Relaxed surfaces of Zn2Sn3O8 (P63mc)

Miller indices refer to the conventional cell with roughly a = 6.2 Å, c = 9.4 Å. A slab's termination, or an adsorbate's site, needn't be the most stable one. Unless it was free, the lattice is the bulk crystal's, which may come from another functional.

A (10-10) slab with H added as an adsorbate (1 H, 32 O, 12 Sn and 8 Zn atoms), relaxed in r2SCAN with the first 37 atoms held:
53
Lattice="6.2492 0 0 0 9.3091 0 0 0 25.104" pbc="T T F"
O 0.05 5.466 5.513
O 3.174 5.693 5.539
Sn 1.562 6.145 6.589
Sn 4.791 6.171 6.573
O 1.079 2.55 6.786
O 4.104 1.689 6.95
O 0.06 7.359 7.364
O 3.178 7.38 7.578
Sn 5.981 1.535 7.688
Zn 2.726 2.946 7.685
Zn 3.177 0.114 7.895
O 1.79 4.965 8.274
O 4.65 5.028 8.262
O 1.356 0.365 8.68
O 4.904 0.213 8.913
Zn 0.047 4.593 9.318
Sn 3.223 6.157 9.318
Zn 0.052 8.039 9.349
O 3.069 2.425 9.593
O 6.143 2.575 9.561
O 1.63 7.117 10.183
O 4.754 7.107 10.26
Sn 1.513 1.448 10.477
Sn 4.627 1.463 10.561
O 3.188 5.077 11.092
O 0.034 4.985 11.247
O 6.22 0.33 11.271
O 3.067 0.423 11.426
Sn 1.627 6.117 11.957
Sn 4.742 6.103 12.04
O 1.5 2.453 12.258
O 4.624 2.462 12.335
O 3.185 7.08 12.925
O 0.111 7.23 12.957
Sn 3.031 1.502 13.2
Zn 6.202 3.385 13.169
Zn 6.207 9.248 13.2
O 1.373 4.849 13.602
O 4.903 5.073 13.921
O 4.45 0.301 14.231
O 1.648 0.288 14.252
Zn 3.065 4.782 14.656
Zn 3.314 7.837 14.747
Sn 0.271 6.143 14.829
O 3.066 2.711 14.953
O 6.204 2.687 15.227
O 2.146 6.432 15.553
O 5.103 7.308 15.734
Sn 4.642 1.519 15.925
Sn 1.428 1.427 15.957
H 5.496 8.032 16.275
O 6.122 0.484 16.79
O 3.053 0.944 16.978

A (10-10) slab (32 O, 12 Sn and 8 Zn atoms), relaxed in r2SCAN with the first 37 atoms held:
52
Lattice="6.2492 0 0 0 9.3091 0 0 0 25.104" pbc="T T F"
O 0.05 5.466 5.513
O 3.174 5.693 5.539
Sn 1.562 6.145 6.589
Sn 4.791 6.171 6.573
O 1.079 2.55 6.786
O 4.104 1.689 6.95
O 0.06 7.359 7.364
O 3.178 7.38 7.578
Sn 5.981 1.535 7.688
Zn 2.726 2.946 7.685
Zn 3.177 0.114 7.895
O 1.79 4.965 8.274
O 4.65 5.028 8.262
O 1.356 0.365 8.68
O 4.904 0.213 8.913
Zn 0.047 4.593 9.318
Sn 3.223 6.157 9.318
Zn 0.052 8.039 9.349
O 3.069 2.425 9.593
O 6.143 2.575 9.561
O 1.63 7.117 10.183
O 4.754 7.107 10.26
Sn 1.513 1.448 10.477
Sn 4.627 1.463 10.561
O 3.188 5.077 11.092
O 0.034 4.985 11.247
O 6.22 0.33 11.271
O 3.067 0.423 11.426
Sn 1.627 6.117 11.957
Sn 4.742 6.103 12.04
O 1.5 2.453 12.258
O 4.624 2.462 12.335
O 3.185 7.08 12.925
O 0.111 7.23 12.957
Sn 3.031 1.502 13.2
Zn 6.202 3.385 13.169
Zn 6.207 9.248 13.2
O 1.35 4.868 13.605
O 4.898 5.022 13.839
O 4.462 0.308 14.245
O 1.604 0.374 14.255
Zn 3.079 4.773 14.623
Sn 0.274 6.19 14.831
Zn 3.528 7.608 14.834
O 3.076 2.727 14.939
O 6.192 2.704 15.15
O 2.151 6.344 15.567
O 5.177 7.208 15.73
Sn 1.464 1.519 15.943
Sn 4.692 1.491 15.93
O 6.206 0.819 17.009
O 3.08 1.038 16.979

A (10-10) slab with H added as an adsorbate (1 H, 32 O, 12 Sn and 8 Zn atoms, net moment 1 μB), relaxed in HSE06+D4 with the first 37 atoms held:
53
Lattice="6.2492 0 0 0 9.3091 0 0 0 25.104" pbc="T T F"
O 0.05 5.466 5.513
O 3.174 5.693 5.539
Sn 1.562 6.145 6.589
Sn 4.791 6.171 6.573
O 1.079 2.55 6.786
O 4.104 1.689 6.95
O 0.06 7.359 7.364
O 3.178 7.38 7.578
Sn 5.981 1.535 7.688
Zn 2.726 2.946 7.685
Zn 3.177 0.114 7.895
O 1.79 4.965 8.274
O 4.65 5.028 8.262
O 1.356 0.365 8.68
O 4.904 0.213 8.913
Zn 0.047 4.593 9.318
Sn 3.223 6.157 9.318
Zn 0.052 8.039 9.349
O 3.069 2.425 9.593
O 6.143 2.575 9.561
O 1.63 7.117 10.183
O 4.754 7.107 10.26
Sn 1.513 1.448 10.477
Sn 4.627 1.463 10.561
O 3.188 5.077 11.092
O 0.034 4.985 11.247
O 6.22 0.33 11.271
O 3.067 0.423 11.426
Sn 1.627 6.117 11.957
Sn 4.742 6.103 12.04
O 1.5 2.453 12.258
O 4.624 2.462 12.335
O 3.185 7.08 12.925
O 0.111 7.23 12.957
Sn 3.031 1.502 13.2
Zn 6.202 3.385 13.169
Zn 6.207 9.248 13.2
O 1.394 4.846 13.564
O 4.887 5.03 13.826
O 4.433 0.351 14.232
O 1.62 0.365 14.253
Zn 3.09 4.808 14.588
Zn 3.416 7.766 14.744
O 3.07 2.713 14.932
Sn 0.304 6.015 14.95
O 6.187 2.701 15.22
O 2.248 6.417 15.525
O 5.202 7.459 15.627
Sn 1.419 1.475 15.923
Sn 4.626 1.55 15.887
H 5.58 8.149 16.203
O 6.116 0.597 16.809
O 3.034 1.077 16.976

A (10-10) slab (32 O, 12 Sn and 8 Zn atoms), relaxed in HSE06+D4 with the first 37 atoms held:
52
Lattice="6.2492 0 0 0 9.3091 0 0 0 25.104" pbc="T T F"
O 0.05 5.466 5.513
O 3.174 5.693 5.539
Sn 1.562 6.145 6.589
Sn 4.791 6.171 6.573
O 1.079 2.55 6.786
O 4.104 1.689 6.95
O 0.06 7.359 7.364
O 3.178 7.38 7.578
Sn 5.981 1.535 7.688
Zn 2.726 2.946 7.685
Zn 3.177 0.114 7.895
O 1.79 4.965 8.274
O 4.65 5.028 8.262
O 1.356 0.365 8.68
O 4.904 0.213 8.913
Zn 0.047 4.593 9.318
Sn 3.223 6.157 9.318
Zn 0.052 8.039 9.349
O 3.069 2.425 9.593
O 6.143 2.575 9.561
O 1.63 7.117 10.183
O 4.754 7.107 10.26
Sn 1.513 1.448 10.477
Sn 4.627 1.463 10.561
O 3.188 5.077 11.092
O 0.034 4.985 11.247
O 6.22 0.33 11.271
O 3.067 0.423 11.426
Sn 1.627 6.117 11.957
Sn 4.742 6.103 12.04
O 1.5 2.453 12.258
O 4.624 2.462 12.335
O 3.185 7.08 12.925
O 0.111 7.23 12.957
Sn 3.031 1.502 13.2
Zn 6.202 3.385 13.169
Zn 6.207 9.248 13.2
O 1.342 4.878 13.59
O 4.896 5.033 13.825
O 4.466 0.331 14.237
O 1.606 0.389 14.248
Zn 3.07 4.751 14.599
Sn 0.273 6.191 14.807
Zn 3.528 7.569 14.836
O 3.072 2.726 14.914
O 6.194 2.711 15.155
O 2.132 6.33 15.55
O 5.183 7.189 15.714
Sn 1.462 1.523 15.922
Sn 4.695 1.498 15.905
O 6.205 0.814 16.963
O 3.082 1.087 16.953

A (10-10) slab with H added as an adsorbate (1 H, 32 O, 12 Sn and 8 Zn atoms), relaxed in HSE06+D4 with the first 37 atoms held:
53
Lattice="6.2492 0 0 0 9.3091 0 0 0 25.104" pbc="T T F"
O 0.05 5.466 5.513
O 3.174 5.693 5.539
Sn 1.562 6.145 6.589
Sn 4.791 6.171 6.573
O 1.079 2.55 6.786
O 4.104 1.689 6.95
O 0.06 7.359 7.364
O 3.178 7.38 7.578
Sn 5.981 1.535 7.688
Zn 2.726 2.946 7.685
Zn 3.177 0.114 7.895
O 1.79 4.965 8.274
O 4.65 5.028 8.262
O 1.356 0.365 8.68
O 4.904 0.213 8.913
Zn 0.047 4.593 9.318
Sn 3.223 6.157 9.318
Zn 0.052 8.039 9.349
O 3.069 2.425 9.593
O 6.143 2.575 9.561
O 1.63 7.117 10.183
O 4.754 7.107 10.26
Sn 1.513 1.448 10.477
Sn 4.627 1.463 10.561
O 3.188 5.077 11.092
O 0.034 4.985 11.247
O 6.22 0.33 11.271
O 3.067 0.423 11.426
Sn 1.627 6.117 11.957
Sn 4.742 6.103 12.04
O 1.5 2.453 12.258
O 4.624 2.462 12.335
O 3.185 7.08 12.925
O 0.111 7.23 12.957
Sn 3.031 1.502 13.2
Zn 6.202 3.385 13.169
Zn 6.207 9.248 13.2
O 1.371 4.859 13.588
O 4.909 5.093 13.915
O 1.638 0.313 14.24
O 4.441 0.304 14.224
Zn 3.063 4.761 14.641
Sn 0.279 6.148 14.8
Zn 3.341 7.803 14.751
O 3.074 2.709 14.927
O 6.197 2.685 15.228
O 2.131 6.418 15.54
O 5.137 7.298 15.729
Sn 1.414 1.427 15.937
Sn 4.634 1.519 15.901
H 5.528 8.025 16.264
O 6.111 0.484 16.752
O 3.041 0.988 16.954
